Relaxed surfaces of Hf3N2 (Immm)

Miller indices refer to the conventional cell with roughly a = 3.2 Å, b = 9.6 Å, c = 4.5 Å. A slab's termination, or an adsorbate's site, needn't be the most stable one. Unless it was free, the lattice is the bulk crystal's, which may come from another functional.

A (001) slab (12 Hf and 8 N atoms), relaxed in r2SCAN:
20
Lattice="3.2224 0 0 0 9.7649 0 0 0 21.6442" pbc="T T F"
N 0 3.242 7.403
N 0 6.523 7.403
Hf 1.611 1.788 7.552
Hf 1.611 7.977 7.552
Hf 1.611 4.882 7.724
Hf 0 0 9.733
N 1.611 1.589 9.68
N 1.611 8.176 9.68
Hf 0 3.166 9.751
Hf 0 6.599 9.751
Hf 1.611 1.716 11.894
Hf 1.611 4.882 11.911
Hf 1.611 8.048 11.894
N 0 3.293 11.964
N 0 6.472 11.964
Hf 0 0 13.92
Hf 0 3.094 14.092
Hf 0 6.671 14.092
N 1.611 1.641 14.241
N 1.611 8.124 14.241

A (001) slab with O added as an adsorbate (24 Hf, 16 N and 1 O atoms), relaxed in r2SCAN with the first 20 atoms held:
41
Lattice="6.4448 0 0 0 9.7649 0 0 0 21.6442" pbc="T T F"
N 0 3.242 6.153
N 3.222 3.242 6.153
N 0 6.523 6.153
N 3.222 6.523 6.153
Hf 1.611 1.788 6.302
Hf 4.834 1.788 6.302
Hf 1.611 7.977 6.302
Hf 4.834 7.977 6.302
Hf 1.611 4.882 6.474
Hf 4.834 4.882 6.474
N 1.611 1.589 8.43
N 4.834 1.589 8.43
N 1.611 8.176 8.43
N 4.834 8.176 8.43
Hf 0 0 8.483
Hf 3.222 0 8.483
Hf 0 3.166 8.501
Hf 3.222 3.166 8.501
Hf 0 6.599 8.501
Hf 3.222 6.599 8.501
Hf 1.611 1.711 10.642
Hf 4.834 1.715 10.638
Hf 1.611 4.882 10.628
Hf 4.834 4.882 10.612
Hf 4.834 8.05 10.638
Hf 1.611 8.054 10.642
N 0.019 3.306 10.739
N 3.204 3.306 10.739
N 0.019 6.459 10.739
N 3.204 6.459 10.739
Hf 3.234 0 12.673
Hf 6.434 0 12.673
Hf 0.001 3.112 12.84
Hf 3.222 3.112 12.84
Hf 0.002 6.652 12.84
Hf 3.222 6.652 12.84
O 1.611 4.883 12.875
N 1.612 1.666 12.987
N 4.834 1.653 13.006
N 1.612 8.098 12.987
N 4.834 8.112 13.006

A (001) slab with O added as an adsorbate (24 Hf, 16 N and 1 O atoms), relaxed in r2SCAN with the first 20 atoms held:
41
Lattice="6.4448 0 0 0 9.7649 0 0 0 21.6442" pbc="T T F"
N 0 3.242 6.153
N 3.222 3.242 6.153
N 0 6.523 6.153
N 3.222 6.523 6.153
Hf 1.611 1.788 6.302
Hf 4.834 1.788 6.302
Hf 1.611 7.977 6.302
Hf 4.834 7.977 6.302
Hf 1.611 4.882 6.474
Hf 4.834 4.882 6.474
N 1.611 1.589 8.43
N 4.834 1.589 8.43
N 1.611 8.176 8.43
N 4.834 8.176 8.43
Hf 0 0 8.483
Hf 3.222 0 8.483
Hf 0 3.166 8.501
Hf 3.222 3.166 8.501
Hf 0 6.599 8.501
Hf 3.222 6.599 8.501
Hf 1.598 1.739 10.646
Hf 4.847 1.739 10.646
Hf 1.598 8.026 10.646
Hf 4.847 8.026 10.646
N 0 3.303 10.733
N 3.222 3.292 10.707
Hf 1.623 4.882 10.661
Hf 4.822 4.882 10.661
N 0 6.462 10.733
N 3.222 6.473 10.707
Hf 0 0 12.633
Hf 3.222 0 12.627
Hf 3.222 3.053 12.799
Hf 3.222 6.712 12.799
Hf 0 3.255 12.938
Hf 0 6.509 12.938
N 1.597 1.646 12.969
N 4.848 1.646 12.969
N 1.597 8.119 12.969
N 4.848 8.119 12.969
O 0 4.882 14.102
